Relaxed point defects in SnTa2O6 (C2/c)

Each is one defect in a periodic cell, named by the atoms that it adds and removes. Nearby atoms may have rearranged, and its site needn't be the most stable one. Unless it was free, the lattice is the bulk crystal's, which may come from another functional.

O in place of one Sn atom (O49Sn7Ta16, charge +4), loosely relaxed in r2SCAN:
72
Lattice="8.5169 2.4352 5.5268 8.7471 2.4352 -5.5813 0.1151 9.7408 -5.5541" pbc="T T T"
O 7.717 11.574 -8.668
O 6.358 9.577 -7.958
O 10.209 12.39 -7.742
Sn 8.775 6.176 -6.998
Sn 8.873 11.229 -6.812
Ta 5.842 8.511 -6.504
O 3.939 9.439 -6.425
O 12.617 11.878 -6.41
O 7.522 7.69 -6.084
O 11.166 9.577 -6.039
O 6.199 5.145 -5.25
O 1.32 9.029 -5.316
O 6.293 9.964 -5.184
O 14.926 12.395 -5.225
O 9.985 6.897 -5.126
O 9.942 11.739 -5.094
O 13.551 10.042 -4.778
O 4.957 7.648 -4.733
Ta 3.048 8.533 -4.675
Ta 11.713 10.941 -4.71
Ta 11.656 6.113 -4.646
Sn 8.711 8.352 -4.292
Ta 14.309 13.374 -3.806
O 3.849 5.191 -3.658
Ta 5.763 6.097 -3.74
O 12.487 7.627 -3.679
Ta 14.417 8.551 -3.739
O 3.904 10.072 -3.656
Ta 5.777 10.981 -3.706
O 12.548 12.496 -3.693
O 8.001 3.02 -3.617
O 7.501 6.89 -3.275
O 16.07 9.379 -3.322
O 11.146 5.118 -3.164
O 2.563 7.508 -3.196
O 11.182 9.996 -3.2
O 7.608 11.679 -3.155
O 14.836 7.081 -2.483
O 6.17 4.662 -2.421
O 9.875 7.783 -2.374
O 6.248 9.511 -2.429
O 1.281 5.267 -2.314
O 4.915 2.143 -1.959
O 13.542 4.555 -2.011
O 4.896 6.998 -1.963
O 13.532 9.441 -2.009
Ta 11.616 3.647 -1.932
Ta 2.971 6.05 -1.908
Ta 11.635 8.52 -1.929
Ta 3.096 1.275 -1.825
Sn 8.648 6.397 -1.444
Sn 8.683 11.656 -1.365
Ta 14.257 6.109 -0.986
Ta 5.676 8.511 -0.986
Ta 5.701 3.688 -0.919
O 3.802 4.565 -0.853
O 12.368 6.951 -0.93
O 7.408 2.824 -0.468
O 15.851 5.239 -0.524
O 7.424 7.756 -0.486
O 2.519 2.202 -0.357
O 11.112 4.631 -0.402
O 11.249 9.431 -0.395
O 6.181 5.118 0.333
O 9.799 6.888 0.393
O 4.872 2.76 0.842
O 13.446 5.196 0.803
Ta 11.528 6.107 0.855
Sn 8.637 3.583 1.321
Sn 8.593 8.399 1.372
O 11.09 5.11 2.361
O 9.902 2.91 3.135

O in place of one Sn atom (O49Sn7Ta16, charge +3, atomic moments summing to 0.9 μB), loosely relaxed in r2SCAN:
72
Lattice="8.5169 2.4352 5.5268 8.7471 2.4352 -5.5813 0.1151 9.7408 -5.5541" pbc="T T T"
O 7.632 11.821 -8.754
O 6.381 9.62 -7.953
O 10.176 12.417 -7.776
Sn 8.769 6.144 -6.94
Sn 8.865 11.124 -6.899
Ta 5.855 8.524 -6.508
O 3.935 9.442 -6.42
O 12.606 11.874 -6.404
O 7.506 7.702 -6.077
O 11.212 9.529 -6.026
O 1.319 9.057 -5.316
O 6.22 5.13 -5.236
O 6.276 9.961 -5.174
O 14.961 12.388 -5.217
O 10 6.914 -5.085
O 9.97 11.725 -5.127
O 13.569 10.043 -4.774
O 4.958 7.644 -4.739
Ta 3.047 8.524 -4.67
Ta 11.672 10.908 -4.737
Ta 11.655 6.13 -4.637
Sn 8.711 8.419 -4.262
Ta 14.243 13.338 -3.829
O 3.863 5.183 -3.654
Ta 5.78 6.099 -3.736
O 12.501 7.628 -3.661
Ta 14.439 8.559 -3.738
Ta 5.78 10.977 -3.691
O 12.52 12.486 -3.698
O 7.887 3.246 -3.64
O 3.898 10.063 -3.649
O 7.516 6.862 -3.261
O 16.075 9.373 -3.322
O 11.147 5.116 -3.162
O 2.563 7.5 -3.196
O 11.178 9.987 -3.188
O 7.614 11.656 -3.152
O 14.843 7.082 -2.472
O 6.174 4.672 -2.4
O 6.233 9.507 -2.418
O 1.322 5.217 -2.293
O 9.914 7.76 -2.327
O 4.898 2.136 -1.965
O 13.542 4.555 -2.015
O 4.901 6.995 -1.976
O 13.545 9.451 -2.011
Ta 11.594 3.633 -1.942
Ta 2.982 6.003 -1.919
Ta 11.651 8.521 -1.926
Ta 3.08 1.277 -1.809
Sn 8.653 6.419 -1.445
Sn 8.687 11.644 -1.388
Ta 14.273 6.097 -0.988
Ta 5.67 8.486 -0.979
Ta 5.727 3.661 -0.9
O 12.393 6.96 -0.905
O 3.81 4.547 -0.839
O 7.407 2.798 -0.517
O 15.867 5.223 -0.525
O 7.39 7.718 -0.508
O 11.104 4.632 -0.408
O 11.237 9.44 -0.395
O 2.503 2.206 -0.34
O 6.2 5.098 0.346
O 9.795 6.863 0.399
O 4.884 2.752 0.849
O 13.44 5.182 0.793
Ta 11.513 6.104 0.847
Sn 8.67 3.586 1.262
Sn 8.596 8.441 1.404
O 11.092 5.108 2.362
O 9.915 2.894 3.126
